Relaxed structures from a DFT study of interstitial O near the interface of amorphous HfO2 on amorphous SiO2

They can include metastable forms and reference structures, such as a clean host or a free molecule. Learned potentials proposed many of the starting structures, and made any amorphous part.

A periodic cell (Hf40O151Si35, charge -1, net moment 1 μB), relaxed in r2SCAN:
226
Lattice="11 0 0 0 11 0 0 0 24.3671" pbc="T T T"
O 7.05 3.69 0.06
Si 8.002 2.372 0.185
Hf 8.037 7.339 0.156
Hf 3.172 10.727 0.211
O 0.855 8.676 0.394
O 1.177 3.403 0.644
O 7.041 1.24 0.924
Hf 4.335 7.618 0.928
O 9.299 2.787 1.107
Hf 10.8 10.226 1.11
Hf 10.529 4.595 1.19
O 6.256 8.019 1.251
O 1.529 0.264 1.353
O 9.056 8.728 1.368
O 8.646 5.857 1.547
Hf 7.299 10.088 1.486
O 9.129 0.158 1.934
O 3.964 0.85 1.885
O 3.306 9.22 1.919
Hf 2.261 2.149 2.064
O 0.588 5.941 2.272
O 4.253 3.34 2.466
O 3.439 6.673 2.485
Hf 5.68 1.916 2.68
O 0.221 9.101 2.894
O 5.837 10.758 2.911
O 0.271 1.752 3.033
O 7.406 2.983 2.988
Hf 9.281 1.884 3.094
O 9.824 4.146 3.25
Hf 1.676 7.673 3.195
Hf 7.854 4.966 3.253
O 7.59 9.146 3.291
O 1.844 3.71 3.389
Hf 9.38 8.274 3.391
Hf 3.692 10.469 3.493
Hf 3.882 4.981 3.636
O 5.929 5.442 3.664
O 2.576 1.056 3.958
O 8.197 0.578 4.331
Hf 0.404 5.054 4.307
O 8.343 6.672 4.342
O 10.931 7.139 4.427
O 2.707 8.799 4.518
O 5.384 1.677 4.627
O 2.188 6.04 4.636
Hf 6.676 10.089 4.83
Hf 1.118 2.015 4.987
O 9.973 2.311 5.209
O 4.683 10.175 5.202
O 9.301 9.102 5.292
O 3.905 3.898 5.365
O 6.146 8.172 5.428
O 7.638 4.423 5.46
O 4.458 6.313 5.611
O 0.293 0.188 5.658
Hf 6.501 6.214 5.685
O 1.258 3.894 5.801
O 10.179 5.311 6.023
Hf 9.195 0.361 6.063
Hf 4.111 8.372 6.126
Hf 9.809 7.31 6.213
Hf 4.454 2.179 6.32
O 2.436 1.644 6.626
Hf 9.093 3.624 6.569
Hf 2.753 5.176 6.595
O 7.295 10.652 6.678
O 8.031 6.79 7.064
O 0.444 8.046 7.147
O 8.359 1.839 7.16
Hf 0.828 10.086 7.19
O 2.771 9.711 7.356
O 4.885 0.545 7.534
O 3.151 7.029 7.486
O 5.902 2.873 7.591
O 9.808 10.314 7.744
O 5.081 8.739 7.892
O 0.012 3.048 8.01
O 3.403 3.698 7.961
O 1.241 5.519 8.039
O 5.815 5.754 8.076
Hf 6.765 0.968 8.222
Hf 1.833 2.24 8.496
O 8.803 4.237 8.492
O 0.891 0.447 8.671
Hf 1.654 7.423 8.803
Hf 7.78 6.022 8.939
Hf 4.017 10.328 8.944
Hf 5.105 3.995 9.229
Hf 10.82 4.626 9.24
O 9.771 6.485 9.287
Hf 4.891 7.357 9.328
O 3.325 1.258 9.504
O 8.432 1.1 9.645
O 0.411 8.94 9.616
O 6.093 10.432 9.594
O 3.179 8.484 9.678
Hf 10.101 10.776 9.718
O 6.928 7.579 9.819
O 3.795 5.775 9.93
O 5.965 2.185 10.045
O 6.872 4.61 10.189
O 1.389 3.534 10.279
O 1.067 6.275 10.516
Hf 7.978 2.895 10.566
O 9.047 9.253 10.652
O 9.839 3.689 10.901
Hf 10.402 7.667 10.918
O 3.992 3.622 11.007
Hf 7.046 9.342 10.993
O 10.84 0.896 11.121
O 5.122 8.31 11.3
O 3.887 10.566 11.271
Hf 4.198 1.651 11.379
Hf 2.593 5.051 11.435
Hf 0.277 2.603 11.889
O 9.004 6.626 11.972
Si 4.179 9.286 12.21
O 7.335 10.87 12.179
O 2.375 1.871 12.335
O 7.848 2.418 12.434
O 0.35 7.975 12.593
O 5.422 1.554 12.906
Si 6.986 1.177 13.049
O 1.034 4.345 12.964
O 3.499 5.888 12.983
O 7.27 8.205 13.005
O 2.94 8.67 13.045
Si 8.415 7.074 13.382
O 5.212 9.734 13.416
Si 1.86 1.419 13.839
O 0.33 1.894 13.773
O 2.008 10.85 14.017
Si 0.069 7.653 14.139
Si 6.161 8.666 14.161
O 9.655 4.166 14.274
O 7.737 5.896 14.251
Si 0.252 4.586 14.409
Si 4.33 6.026 14.352
O 5.358 7.301 14.415
O 9.469 7.848 14.352
Si 2.339 9.344 14.408
O 7.401 0.919 14.593
O 5.092 4.605 14.589
O 0.429 6.17 14.622
O 2.807 2.168 14.893
O 1.002 8.657 14.983
Si 8.437 4.765 15.188
O 7.032 9.383 15.322
O 3.431 9.304 15.6
O 3.45 6.266 15.71
O 7.24 3.816 15.776
O 0.741 3.911 15.793
Si 7.64 10.86 15.768
Si 5.616 3.911 15.965
O 4.95 2.458 16.279
O 9.192 10.941 16.253
Si 3.397 2.002 16.387
O 9.211 5.411 16.453
O 0.294 1.474 16.837
O 3.083 0.516 16.913
O 6.813 0.274 17.085
Si 0.897 2.982 17.101
Si 3.354 9.943 17.087
O 5.069 4.838 17.198
Si 4.174 6.203 17.169
O 2.5 2.936 17.366
O 5.247 7.39 17.424
Si 10.002 0.689 17.455
O 4.741 9.875 17.834
Si 8.913 5.745 18.003
O 2.336 9.062 17.984
O 7.526 6.502 18.068
O 9.154 1.848 18.246
Si 6.182 10.366 18.245
O 3.059 6.451 18.308
O 0.157 3.526 18.443
Si 6.408 7.508 18.55
O 7.022 9.009 18.532
O 10.077 6.668 18.6
O 10.373 10.596 18.586
O 8.713 4.377 18.828
Si 2.583 7.841 19.042
Si 9.703 3.138 19.077
O 6.046 0.235 19.572
O 1.23 7.466 19.77
O 5.912 7.082 20.036
Si 10.665 7.27 19.979
O 3.669 8.34 20.14
Si 10.003 10.3 20.15
O 9.991 8.695 20.334
O 8.499 10.787 20.508
O 9.725 2.896 20.687
Si 7.087 0.517 20.754
O 7.263 2.109 20.811
O 0.038 0.163 21.046
Si 4.745 7.561 21.066
O 10.43 6.176 21.153
Si 8.415 2.867 21.648
O 3.966 6.314 21.735
O 7.838 4.331 21.988
O 1.245 8.988 22.032
O 6.383 0.025 22.113
O 5.447 8.54 22.164
Si 0.616 0.487 22.53
O 0.924 2.111 22.626
O 5.229 4.235 22.639
O 2.628 4.18 22.838
Si 10.609 6.285 22.762
Si 3.924 5.173 22.903
O 2.089 10.832 22.874
Si 6.099 9.747 23.029
O 8.576 2.05 23.058
Si 6.716 4.63 23.125
O 1.169 6.698 23.087
O 9.563 7.376 23.3
Si 1.613 8.227 23.415
O 6.816 6.173 23.505
Si 1.935 2.924 23.589
O 10.34 4.945 23.632
O 10.579 0.018 23.67
O 3.177 8.506 23.822
O 7.475 9.334 23.804
O 3.008 1.923 24.303
O 4.059 5.91 24.327
O 5.167 10.208 24.287

A periodic cell (Hf40O151Si35, charge +1, net moment 1 μB), relaxed in HSE06:
226
Lattice="11 0 0 0 11 0 0 0 24.3671" pbc="T T T"
O 7.043 3.658 0.015
Si 8.008 2.352 0.165
Hf 8.054 7.342 0.173
Hf 3.373 10.819 0.171
O 1.321 3.227 0.509
O 4.814 5.372 0.626
O 0.949 8.704 0.755
O 7.032 1.253 0.901
Hf 4.374 7.718 0.999
O 9.31 2.793 1.071
O 1.692 0.31 1.209
Hf 10.568 4.596 1.159
O 6.284 8.031 1.254
O 9.024 8.692 1.42
O 8.726 5.787 1.482
Hf 7.273 10.105 1.476
Hf 10.863 10.464 1.455
O 3.978 0.97 1.833
O 3.607 9.356 1.856
O 9.006 0.142 1.986
Hf 2.201 2.114 2.122
O 0.638 5.846 2.277
O 3.381 6.735 2.416
O 4.114 3.423 2.55
Hf 5.629 1.993 2.707
O 0.138 1.326 2.829
O 5.833 10.851 2.926
O 7.367 3.022 2.958
Hf 9.224 1.883 3.115
O 0.157 9.19 3.06
O 9.801 4.112 3.23
Hf 1.56 7.651 3.18
Hf 7.898 4.973 3.257
O 7.514 9.177 3.306
O 1.425 3.426 3.421
Hf 9.3 8.325 3.439
Hf 3.733 10.502 3.514
O 5.977 5.532 3.64
Hf 4.005 5.142 3.7
O 2.509 1.021 3.926
Hf 0.377 4.993 4.331
O 8.332 6.697 4.334
O 8.174 0.611 4.371
O 10.895 7.114 4.379
O 2.766 8.783 4.372
O 5.302 1.722 4.621
O 2.179 5.997 4.564
Hf 6.66 10.128 4.862
Hf 1.118 1.978 5.056
O 10.008 2.321 5.157
O 4.67 10.203 5.221
O 3.871 3.917 5.317
O 9.255 9.11 5.338
O 7.66 4.449 5.429
O 6.129 8.197 5.447
O 4.471 6.317 5.563
O 0.285 0.173 5.738
Hf 6.543 6.256 5.719
O 1.273 3.898 5.82
O 10.177 5.312 6.014
Hf 9.197 0.341 6.095
Hf 4.098 8.395 6.126
Hf 9.83 7.31 6.221
Hf 4.445 2.242 6.365
O 2.426 1.674 6.635
Hf 9.099 3.625 6.585
Hf 2.744 5.171 6.593
O 7.29 10.676 6.697
O 8.378 1.849 7.149
O 8.056 6.813 7.065
O 0.459 8.043 7.124
O 2.763 9.734 7.335
Hf 0.805 10.081 7.297
O 3.138 7.04 7.432
O 4.885 0.591 7.531
O 5.923 2.913 7.594
O 9.783 10.338 7.79
O 3.432 3.706 7.931
O 5.067 8.758 7.876
O 0.005 3.07 7.997
O 1.258 5.516 8.033
O 5.844 5.795 8.057
Hf 6.763 1.004 8.237
Hf 1.826 2.266 8.534
O 8.808 4.279 8.471
O 0.873 0.493 8.726
Hf 1.674 7.418 8.797
Hf 4.028 10.352 8.939
Hf 7.798 6.058 8.957
Hf 5.118 4.03 9.245
Hf 10.821 4.647 9.241
O 9.799 6.514 9.255
Hf 4.906 7.385 9.328
O 3.332 1.284 9.504
O 8.426 1.153 9.649
O 3.19 8.499 9.649
O 0.431 8.955 9.56
O 6.091 10.462 9.578
O 6.932 7.623 9.796
Hf 10.069 10.844 9.76
O 3.814 5.795 9.919
O 5.968 2.227 10.046
O 6.879 4.649 10.185
O 1.384 3.549 10.275
O 1.08 6.283 10.495
Hf 7.968 2.93 10.598
O 9.063 9.287 10.655
O 9.838 3.713 10.887
Hf 10.415 7.698 10.893
O 3.987 3.646 11.005
Hf 7.049 9.367 10.992
O 10.809 0.925 11.177
O 5.122 8.343 11.279
O 3.899 10.59 11.256
Hf 4.192 1.673 11.397
Hf 2.603 5.082 11.454
Hf 0.272 2.64 11.91
O 8.981 6.651 11.88
Si 4.183 9.312 12.2
O 7.345 10.903 12.152
O 2.367 1.893 12.343
O 7.846 2.446 12.453
O 0.361 7.909 12.575
O 5.435 1.563 12.903
O 1.044 4.371 12.97
O 3.499 5.912 13.004
O 7.272 8.211 12.964
O 2.931 8.711 13.018
Si 6.999 1.19 13.051
Si 8.405 7.056 13.309
O 5.227 9.739 13.399
Si 1.846 1.436 13.845
O 0.332 1.954 13.792
O 1.935 10.863 13.987
O 7.721 5.857 14.137
Si 0.065 7.62 14.124
Si 6.18 8.671 14.136
O 9.667 4.18 14.276
O 9.46 7.795 14.295
Si 0.262 4.581 14.429
Si 4.34 6.049 14.368
O 5.377 7.313 14.4
Si 2.296 9.366 14.373
O 7.452 0.905 14.575
O 5.079 4.621 14.601
O 0.446 6.161 14.658
O 2.815 2.139 14.903
O 0.971 8.66 14.945
Si 8.413 4.779 15.136
O 7.067 9.374 15.287
O 3.382 9.343 15.565
O 7.238 3.822 15.737
Si 7.676 10.841 15.743
O 0.726 3.897 15.815
O 3.506 6.309 15.751
Si 5.622 3.914 15.959
O 4.968 2.46 16.263
O 9.218 10.892 16.263
Si 3.423 2.009 16.389
O 9.11 5.499 16.401
O 0.327 1.435 16.838
O 6.824 0.258 17.041
O 3.148 0.535 16.957
Si 0.918 2.948 17.102
Si 3.369 9.958 17.053
O 5.085 4.814 17.217
Si 4.256 6.216 17.19
Si 10.037 0.647 17.448
O 2.518 2.936 17.362
O 5.42 7.317 17.413
O 4.776 9.785 17.749
Si 8.986 5.713 17.983
O 2.357 9.114 17.99
O 9.174 1.792 18.23
Si 6.173 10.367 18.193
O 3.168 6.538 18.348
O 7.726 6.593 18.331
O 0.188 3.458 18.462
O 10.293 6.479 18.523
Si 6.495 7.527 18.596
O 7.032 9.051 18.578
O 10.425 10.582 18.611
O 8.74 4.316 18.743
Si 9.718 3.086 19.045
Si 2.618 7.91 19.044
O 5.993 0.285 19.488
O 1.261 7.588 19.791
Si 10.719 7.2 19.892
O 5.894 7.106 20.05
Si 9.916 10.165 20.093
O 3.651 8.409 20.211
O 9.881 8.555 20.187
O 8.449 10.755 20.41
Si 7.048 0.499 20.669
O 9.71 2.85 20.662
O 7.234 2.083 20.823
O 10.535 6.16 21.128
Si 4.737 7.577 21.059
O 10.918 10.787 21.209
Si 8.409 2.837 21.624
O 3.924 6.27 21.657
O 7.873 4.322 21.984
O 6.366 10.923 22.005
O 5.423 8.457 22.242
O 5.263 4.185 22.545
O 0.948 1.779 22.609
O 2.592 4.012 22.623
Si 3.882 4.964 22.569
Si 0.417 0.229 22.666
Si 10.671 6.542 22.692
O 1.028 7.475 22.763
O 8.598 2.041 23.039
Si 6.172 9.694 22.989
O 1.737 10.209 23.02
Si 6.744 4.616 23.105
O 9.415 7.393 23.167
Si 1.994 2.697 23.442
O 6.753 6.143 23.55
O 10.778 5.278 23.705
Si 1.623 8.637 23.672
O 3.215 1.718 23.834
O 7.526 9.301 23.778
O 3.233 8.534 23.871
O 10.451 10.918 23.89
O 3.887 5.805 24.152
O 5.301 10.228 24.264

A periodic cell (Hf40O151Si35), relaxed in HSE06:
226
Lattice="11 0 0 0 11 0 0 0 24.3671" pbc="T T T"
O 7.011 3.721 0.026
Hf 8.044 7.379 0.146
Hf 3.364 10.745 0.114
Si 7.924 2.385 0.187
O 2.061 3.191 0.347
O 0.808 8.698 0.562
O 0.699 2.977 0.767
Hf 4.326 7.536 0.844
O 6.928 1.302 0.928
O 1.617 0.275 1.04
O 9.198 2.83 1.121
Hf 10.431 4.692 1.172
O 6.233 7.979 1.195
Hf 10.778 10.393 1.324
O 9.017 8.726 1.414
O 8.674 5.847 1.543
Hf 7.199 10.083 1.465
O 3.872 0.971 1.78
O 3.461 9.238 1.84
O 8.938 0.157 1.894
Hf 1.996 1.963 2.143
O 0.641 5.803 2.288
O 3.424 6.654 2.407
O 4.258 3.472 2.603
Hf 5.593 1.982 2.682
O 0.083 1.192 2.829
O 5.75 10.796 2.884
O 7.327 3.015 3.017
O 0.184 9.12 2.958
Hf 9.2 1.854 3.081
Hf 1.607 7.604 3.168
O 9.787 4.102 3.256
Hf 7.882 4.949 3.31
O 7.507 9.173 3.306
Hf 9.314 8.313 3.422
Hf 3.686 10.415 3.442
O 1.409 3.324 3.505
Hf 4.053 5.135 3.703
O 6.009 5.597 3.692
O 2.451 0.912 3.928
O 8.164 0.588 4.343
Hf 0.395 4.946 4.337
O 8.359 6.703 4.38
O 10.916 7.086 4.369
O 2.744 8.71 4.415
O 5.336 1.649 4.635
O 2.196 5.941 4.563
Hf 6.606 10.151 4.83
Hf 1.129 1.94 5.106
O 10.016 2.286 5.163
O 4.616 10.168 5.184
O 9.313 9.11 5.313
O 3.907 3.899 5.351
O 7.661 4.449 5.461
O 6.128 8.214 5.463
O 4.478 6.314 5.596
Hf 6.548 6.281 5.734
O 0.286 0.139 5.766
O 1.288 3.874 5.869
O 10.19 5.279 6.019
Hf 9.195 0.303 6.066
Hf 4.089 8.38 6.127
Hf 9.835 7.281 6.183
Hf 4.473 2.209 6.345
Hf 9.104 3.593 6.583
Hf 2.759 5.146 6.597
O 2.455 1.645 6.651
O 7.277 10.657 6.667
O 8.38 1.815 7.139
O 8.076 6.815 7.083
O 0.447 8.005 7.137
Hf 0.784 10.04 7.32
O 3.135 7.02 7.448
O 2.747 9.707 7.363
O 4.89 0.558 7.537
O 5.933 2.882 7.598
O 9.761 10.325 7.795
O 5.063 8.74 7.892
O 0.002 3.039 8.013
O 3.434 3.69 7.958
O 1.264 5.492 8.061
O 5.847 5.781 8.069
Hf 6.771 0.97 8.225
Hf 1.834 2.25 8.533
O 8.808 4.254 8.474
O 0.866 0.477 8.733
Hf 1.679 7.396 8.803
Hf 4.026 10.327 8.94
Hf 7.803 6.04 8.957
Hf 5.119 4.008 9.241
Hf 10.822 4.624 9.246
O 9.793 6.478 9.307
Hf 4.911 7.367 9.337
O 3.328 1.26 9.507
O 8.425 1.139 9.646
O 0.428 8.941 9.558
O 6.104 10.438 9.583
O 3.193 8.474 9.672
O 6.94 7.599 9.814
Hf 10.064 10.835 9.759
O 3.819 5.778 9.928
O 5.965 2.208 10.05
O 6.881 4.633 10.189
O 1.385 3.532 10.284
O 1.09 6.281 10.522
Hf 7.969 2.919 10.584
O 9.066 9.273 10.66
O 9.839 3.696 10.896
Hf 10.423 7.69 10.91
O 3.989 3.63 11.006
Hf 7.055 9.352 10.997
O 10.797 0.91 11.189
O 5.133 8.326 11.294
O 3.902 10.573 11.256
Hf 4.192 1.659 11.388
Hf 2.606 5.067 11.452
Hf 0.273 2.624 11.912
O 9.011 6.655 11.942
O 7.347 10.899 12.149
Si 4.19 9.301 12.203
O 2.367 1.876 12.342
O 7.838 2.446 12.442
O 0.361 7.96 12.591
O 5.428 1.555 12.899
Si 6.992 1.19 13.038
O 1.048 4.358 12.971
O 3.504 5.907 12.998
O 7.287 8.221 12.993
O 2.944 8.704 13.032
Si 8.425 7.08 13.358
O 5.231 9.744 13.398
Si 1.851 1.432 13.848
O 0.335 1.94 13.797
O 1.95 10.859 14.004
Si 0.077 7.643 14.136
Si 6.179 8.681 14.148
O 7.745 5.889 14.201
O 9.666 4.173 14.264
O 9.477 7.835 14.337
Si 0.26 4.584 14.42
Si 4.343 6.052 14.361
O 5.376 7.319 14.395
Si 2.321 9.365 14.389
O 7.439 0.922 14.564
O 5.092 4.629 14.595
O 0.438 6.166 14.632
O 2.816 2.154 14.898
O 1.006 8.651 14.973
Si 8.431 4.768 15.155
O 7.05 9.398 15.303
O 3.417 9.355 15.573
O 7.24 3.822 15.743
O 3.499 6.309 15.736
Si 7.657 10.872 15.743
O 0.728 3.913 15.811
Si 5.625 3.93 15.961
O 9.201 10.938 16.25
O 4.959 2.483 16.27
Si 3.414 2.025 16.389
O 9.171 5.424 16.428
O 0.314 1.464 16.838
O 3.132 0.549 16.946
O 6.805 0.314 17.033
Si 0.909 2.973 17.107
Si 3.374 9.975 17.062
O 5.095 4.845 17.207
Si 4.248 6.238 17.18
Si 10.018 0.682 17.442
O 2.51 2.953 17.361
O 5.388 7.365 17.389
O 4.775 9.835 17.774
Si 8.985 5.721 17.994
O 2.355 9.121 17.975
O 9.171 1.83 18.238
O 7.687 6.588 18.21
Si 6.185 10.405 18.19
O 3.153 6.546 18.328
O 0.183 3.485 18.467
O 10.259 6.543 18.519
Si 6.503 7.569 18.541
O 7.072 9.083 18.488
O 10.39 10.588 18.576
O 8.752 4.355 18.815
Si 2.622 7.92 19.039
Si 9.723 3.108 19.08
O 6.011 0.292 19.504
O 1.26 7.594 19.776
Si 10.716 7.227 19.899
O 5.951 7.202 20.016
Si 9.917 10.202 20.08
O 3.674 8.442 20.168
O 9.907 8.597 20.213
O 8.444 10.761 20.416
Si 7.055 0.524 20.692
O 9.734 2.831 20.689
O 7.26 2.107 20.82
Si 4.76 7.604 21.028
O 10.491 6.167 21.107
O 10.935 10.898 21.127
O 3.985 6.298 21.57
Si 8.427 2.841 21.655
O 7.958 4.339 22.014
O 6.379 10.968 22.035
O 5.427 8.508 22.215
O 2.829 3.972 22.445
O 5.342 4.275 22.481
Si 0.464 0.275 22.596
O 1.099 1.793 22.555
O 1.07 7.429 22.65
Si 3.984 5.129 22.696
Si 10.684 6.539 22.674
O 1.717 10.187 22.89
Si 6.172 9.717 22.993
O 8.539 2.039 23.077
Si 2.404 2.566 23.123
Si 6.776 4.663 23.081
O 9.468 7.427 23.187
O 3.506 1.44 23.395
O 6.833 6.187 23.504
Si 1.596 8.633 23.548
O 10.781 5.289 23.703
O 3.201 8.587 23.824
O 7.537 9.321 23.768
O 10.445 10.997 23.784
O 3.962 5.875 24.126
O 5.328 10.206 24.307

A periodic cell (Hf40O151Si35, charge -1, net moment 1 μB), relaxed in HSE06:
226
Lattice="11 0 0 0 11 0 0 0 24.3671" pbc="T T T"
O 5.281 10.193 0.025
O 6.953 3.662 0.056
Si 7.947 2.376 0.186
Hf 7.997 7.33 0.16
O 0.644 8.809 0.503
O 1.113 3.341 0.583
O 7.003 1.249 0.939
Hf 4.264 7.659 0.933
O 1.71 0.319 1.071
O 9.252 2.816 1.075
Hf 10.563 4.661 1.163
O 6.193 7.988 1.266
O 8.95 8.649 1.435
Hf 10.89 10.501 1.373
O 8.684 5.789 1.489
Hf 7.254 10.036 1.499
O 4.013 0.851 1.806
O 9.01 0.117 1.974
Hf 2.268 2.103 1.993
O 3.189 9.022 2.136
O 0.642 5.887 2.3
O 3.463 6.582 2.465
O 4.198 3.351 2.55
Hf 5.655 1.918 2.687
O 0.165 1.343 2.811
O 5.804 10.751 2.923
O 7.37 3.002 2.98
O 0.223 9.151 2.966
Hf 9.239 1.861 3.067
O 9.832 4.111 3.226
Hf 7.923 4.947 3.231
Hf 1.736 7.686 3.234
O 1.523 3.432 3.394
Hf 9.38 8.312 3.409
O 7.559 9.158 3.354
Hf 3.704 10.432 3.438
Hf 4.051 5.062 3.69
O 6.015 5.504 3.66
O 2.541 0.991 3.848
Hf 0.429 5.001 4.299
O 8.368 6.679 4.329
O 8.171 0.602 4.354
O 10.944 7.119 4.407
O 5.385 1.642 4.64
O 2.237 5.953 4.603
O 2.661 8.737 4.651
Hf 6.642 10.129 4.849
Hf 1.154 1.978 4.95
O 10.028 2.295 5.13
O 4.643 10.147 5.177
O 9.339 9.101 5.327
O 3.916 3.866 5.352
O 7.685 4.425 5.444
O 6.158 8.195 5.472
O 0.312 0.164 5.644
O 4.519 6.282 5.591
Hf 6.588 6.253 5.668
O 1.298 3.861 5.81
Hf 9.226 0.325 6.045
O 10.217 5.287 6
Hf 4.129 8.358 6.149
Hf 9.867 7.292 6.193
Hf 4.484 2.176 6.337
Hf 9.135 3.603 6.544
O 2.457 1.624 6.586
Hf 2.775 5.14 6.582
O 7.325 10.648 6.689
O 8.417 1.822 7.138
O 8.086 6.78 7.061
O 0.478 8.031 7.15
Hf 0.861 10.068 7.169
O 2.794 9.683 7.398
O 4.915 0.537 7.541
O 3.193 6.992 7.483
O 5.944 2.86 7.601
O 9.856 10.316 7.742
O 3.445 3.667 7.95
O 5.1 8.735 7.92
O 0.048 3.032 8.014
O 1.273 5.509 8.033
O 5.851 5.751 8.108
Hf 6.807 0.958 8.219
O 8.853 4.255 8.445
Hf 1.862 2.224 8.476
O 0.934 0.431 8.652
Hf 1.698 7.415 8.798
Hf 7.815 6.009 8.938
Hf 4.051 10.317 8.957
Hf 5.143 3.987 9.237
Hf 10.854 4.619 9.23
O 9.803 6.47 9.305
Hf 4.93 7.346 9.342
O 3.35 1.257 9.509
O 8.46 1.091 9.638
O 0.443 8.925 9.619
O 6.135 10.432 9.594
O 3.215 8.461 9.694
Hf 10.151 10.768 9.709
O 6.963 7.57 9.825
O 3.836 5.76 9.944
O 5.99 2.181 10.057
O 6.926 4.583 10.178
O 1.418 3.535 10.278
O 1.105 6.268 10.505
Hf 8.001 2.864 10.584
O 9.088 9.258 10.651
O 9.86 3.674 10.88
Hf 10.428 7.658 10.913
O 4.02 3.62 11.014
Hf 7.085 9.339 10.987
O 10.874 0.904 11.105
O 5.16 8.321 11.304
O 3.922 10.567 11.262
Hf 4.219 1.653 11.383
Hf 2.623 5.054 11.438
Hf 0.304 2.609 11.876
O 9.001 6.643 11.955
Si 4.205 9.29 12.204
O 7.352 10.855 12.194
O 2.394 1.878 12.346
O 7.874 2.395 12.447
O 0.371 7.911 12.598
O 5.447 1.546 12.906
O 1.03 4.346 12.976
O 3.51 5.893 13.003
O 7.282 8.214 13.017
O 2.943 8.694 13.015
Si 7.005 1.161 13.059
Si 8.418 7.071 13.369
O 5.218 9.733 13.425
Si 1.854 1.426 13.838
O 0.334 1.919 13.766
O 1.951 10.852 13.99
Si 0.076 7.619 14.142
O 7.731 5.882 14.213
Si 6.174 8.675 14.168
O 9.649 4.164 14.296
O 9.478 7.821 14.345
Si 0.248 4.567 14.424
Si 4.338 6.043 14.369
O 5.371 7.311 14.426
Si 2.316 9.355 14.369
O 7.42 0.915 14.604
O 5.09 4.62 14.612
O 0.432 6.147 14.655
O 2.799 2.151 14.906
O 1.002 8.643 14.962
Si 8.421 4.776 15.18
O 7.037 9.395 15.332
O 3.405 9.347 15.556
O 3.475 6.29 15.735
O 7.231 3.834 15.784
O 0.717 3.899 15.819
Si 7.648 10.864 15.784
Si 5.611 3.923 15.982
O 4.943 2.472 16.283
O 9.199 10.934 16.278
Si 3.394 2.017 16.397
O 9.162 5.468 16.435
O 3.095 0.539 16.939
O 0.298 1.47 16.858
Si 3.358 9.965 17.044
O 6.833 0.295 17.104
Si 0.894 2.976 17.126
O 5.059 4.833 17.223
Si 4.189 6.212 17.194
O 2.496 2.948 17.374
Si 10.004 0.696 17.469
O 5.295 7.359 17.454
O 4.771 9.842 17.722
Si 8.94 5.763 17.998
O 2.352 9.097 17.954
O 9.152 1.854 18.247
O 7.593 6.559 18.187
Si 6.159 10.38 18.232
O 3.068 6.498 18.322
O 0.163 3.499 18.483
O 7.014 9.043 18.545
O 10.165 6.634 18.553
Si 6.429 7.537 18.592
O 10.389 10.624 18.619
O 8.729 4.385 18.795
Si 2.596 7.9 19.027
Si 9.69 3.14 19.085
O 5.925 0.229 19.562
O 1.229 7.617 19.764
Si 10.683 7.286 19.931
O 5.912 7.147 20.074
O 3.665 8.407 20.139
Si 9.886 10.274 20.125
O 9.928 8.673 20.292
O 8.378 10.77 20.371
Si 6.992 0.506 20.722
O 9.636 2.91 20.697
O 7.177 2.094 20.794
O 10.48 6.218 21.129
Si 4.713 7.597 21.071
O 10.813 0.066 21.183
Si 8.305 2.878 21.635
O 3.909 6.323 21.646
O 7.714 4.33 21.993
O 6.432 10.972 22.121
O 5.375 8.514 22.243
O 3.824 0.284 22.291
Si 0.38 0.422 22.649
O 1.048 1.921 22.644
O 5.106 4.264 22.679
Si 10.661 6.625 22.695
O 1.033 7.541 22.666
O 2.489 4.257 22.756
Si 3.811 5.23 22.848
O 1.613 10.304 22.871
O 8.502 2.081 23.043
Si 6.101 9.718 23.048
Si 6.605 4.625 23.151
O 9.383 7.449 23.163
Si 1.925 2.958 23.544
O 6.718 6.146 23.577
Si 1.536 8.771 23.567
O 10.759 5.368 23.711
O 7.468 9.284 23.809
O 10.403 0.166 23.873
O 3.117 8.763 23.944
Hf 3.405 0.025 24.228
O 3.861 6.041 24.229
O 3.123 2.142 24.277
